Relaxed structures: Pa-3 PtAs2(100) on Pa-3 RuSe2(100)

1 cell of PtAs2(100) on 1 of RuSe2(100), with [010] along [010]; the film is strained by −0.7% and −0.7% in the plane and +0.6% along its normal. The learned potential PET-MAD placed the film on the substrate, for up to three pairs of terminations. DFT then relaxed up to 6 Å on each side of the interface, with the rest of the substrate held and the rest of the film rigid, and the same atoms of each slab alone.

The interface (32 As, 16 Pt, 16 Ru and 32 Se atoms), relaxed in r2SCAN+rVV10:
96
Lattice="5.9569 0 0 0 5.9569 0 0 0 60.48" pbc="T T F"
Se 5.226 0.703 7.088
Se 3.707 3.687 7.086
Ru 5.888 2.888 7.908
Ru 3.046 5.866 7.91
Se 2.259 2.216 8.419
Se 0.719 5.192 8.42
Se 5.238 2.257 10.055
Se 3.7 5.235 10.055
Ru 0.002 0.006 10.749
Ru 2.982 2.984 10.748
Se 2.253 0.734 11.467
Se 0.727 3.71 11.465
Se 5.243 0.714 13.02
Se 3.692 3.692 13.02
Ru 2.978 0 13.734
Ru 0 2.978 13.734
Se 2.264 2.264 14.447
Se 0.714 5.243 14.447
Se 5.243 2.264 15.998
Se 3.692 5.243 15.998
Ru 0 0 16.712
Ru 2.978 2.978 16.712
Se 2.264 0.714 17.426
Se 0.714 3.692 17.426
Se 5.243 0.714 18.977
Se 3.692 3.692 18.977
Ru 2.978 0 19.69
Ru 0 2.978 19.69
Se 2.264 2.264 20.404
Se 0.714 5.243 20.404
Se 5.243 2.264 21.955
Se 3.692 5.243 21.955
Ru 0 0 22.669
Ru 2.978 2.978 22.669
Se 2.264 0.714 23.383
Se 0.714 3.692 23.383
Se 5.243 0.717 24.934
Se 3.693 3.696 24.934
Ru 2.979 0.002 25.651
Ru 5.956 2.981 25.651
Se 2.262 2.269 26.353
Se 0.716 5.247 26.353
Se 5.234 2.28 27.927
Se 3.7 5.258 27.927
Ru 0 0.027 28.645
Ru 2.977 3.006 28.645
Se 2.253 0.752 29.328
Se 0.724 3.731 29.328
As 5.273 0.691 30.907
As 3.662 3.669 30.907
Pt 2.986 0.008 31.654
Pt 5.947 2.986 31.654
As 2.295 2.307 32.341
As 0.682 5.285 32.341
As 5.267 2.314 33.925
As 3.667 5.293 33.926
Pt 0 0.031 34.631
Pt 2.978 3.008 34.632
As 2.288 0.722 35.337
As 0.69 3.701 35.335
As 5.274 0.733 36.929
As 3.664 3.704 36.932
Pt 2.974 0.043 37.639
Pt 5.952 3.022 37.638
As 2.282 2.341 38.346
As 0.674 5.308 38.345
As 5.262 2.338 39.945
As 3.655 5.309 39.944
Pt 5.954 0.041 40.653
Pt 2.974 3.021 40.653
As 2.297 0.734 41.363
As 0.687 3.7 41.36
As 5.274 0.733 42.958
As 3.664 3.704 42.961
Pt 2.974 0.043 43.668
Pt 5.952 3.022 43.668
As 2.282 2.341 44.375
As 0.674 5.308 44.375
As 5.262 2.338 45.974
As 3.655 5.309 45.974
Pt 5.954 0.041 46.682
Pt 2.974 3.021 46.682
As 2.297 0.734 47.392
As 0.687 3.7 47.39
As 5.257 0.737 48.99
As 3.68 3.715 48.993
Pt 2.988 0.031 49.692
Pt 5.952 3.008 49.692
As 2.285 2.315 50.356
As 0.694 5.293 50.352
As 5.267 2.353 52.095
As 3.672 5.335 52.097
Pt 0.059 0.05 52.567
Pt 2.925 3.033 52.569
As 2.225 0.845 53.37
As 0.757 3.82 53.369

The strained slab of Pa-3 PtAs2(100) alone (32 As and 16 Pt atoms), relaxed in r2SCAN+rVV10:
48
Lattice="5.9569 0 0 0 5.9569 0 0 0 35.84" pbc="T T F"
As 5.209 0.977 6.697
As 3.724 3.956 6.698
Pt 3.027 0.17 7.547
Pt 5.906 3.148 7.546
As 2.299 2.475 8.006
As 0.677 5.454 8.005
As 5.261 2.298 9.7
As 3.672 5.277 9.701
Pt 0.01 0.034 10.381
Pt 2.967 3.011 10.382
As 2.285 0.726 11.089
As 0.691 3.705 11.086
As 5.274 0.726 12.69
As 3.664 3.696 12.692
Pt 2.974 0.035 13.399
Pt 5.952 3.014 13.399
As 2.282 2.334 14.107
As 0.674 5.3 14.106
As 5.262 2.33 15.705
As 3.655 5.302 15.705
Pt 5.954 0.033 16.414
Pt 2.975 3.013 16.413
As 2.297 0.727 17.123
As 0.687 3.692 17.121
As 5.274 0.726 18.719
As 3.664 3.696 18.722
Pt 2.974 0.035 19.429
Pt 5.952 3.014 19.428
As 2.282 2.334 20.136
As 0.674 5.3 20.135
As 5.262 2.33 21.735
As 3.655 5.302 21.734
Pt 5.954 0.033 22.443
Pt 2.975 3.013 22.442
As 2.297 0.727 23.153
As 0.687 3.692 23.15
As 5.257 0.729 24.751
As 3.68 3.707 24.754
Pt 2.988 0.023 25.453
Pt 5.952 3 25.453
As 2.285 2.307 26.116
As 0.695 5.285 26.112
As 5.267 2.345 27.855
As 3.672 5.327 27.858
Pt 0.059 0.042 28.328
Pt 2.925 3.025 28.33
As 2.226 0.837 29.13
As 0.757 3.812 29.129
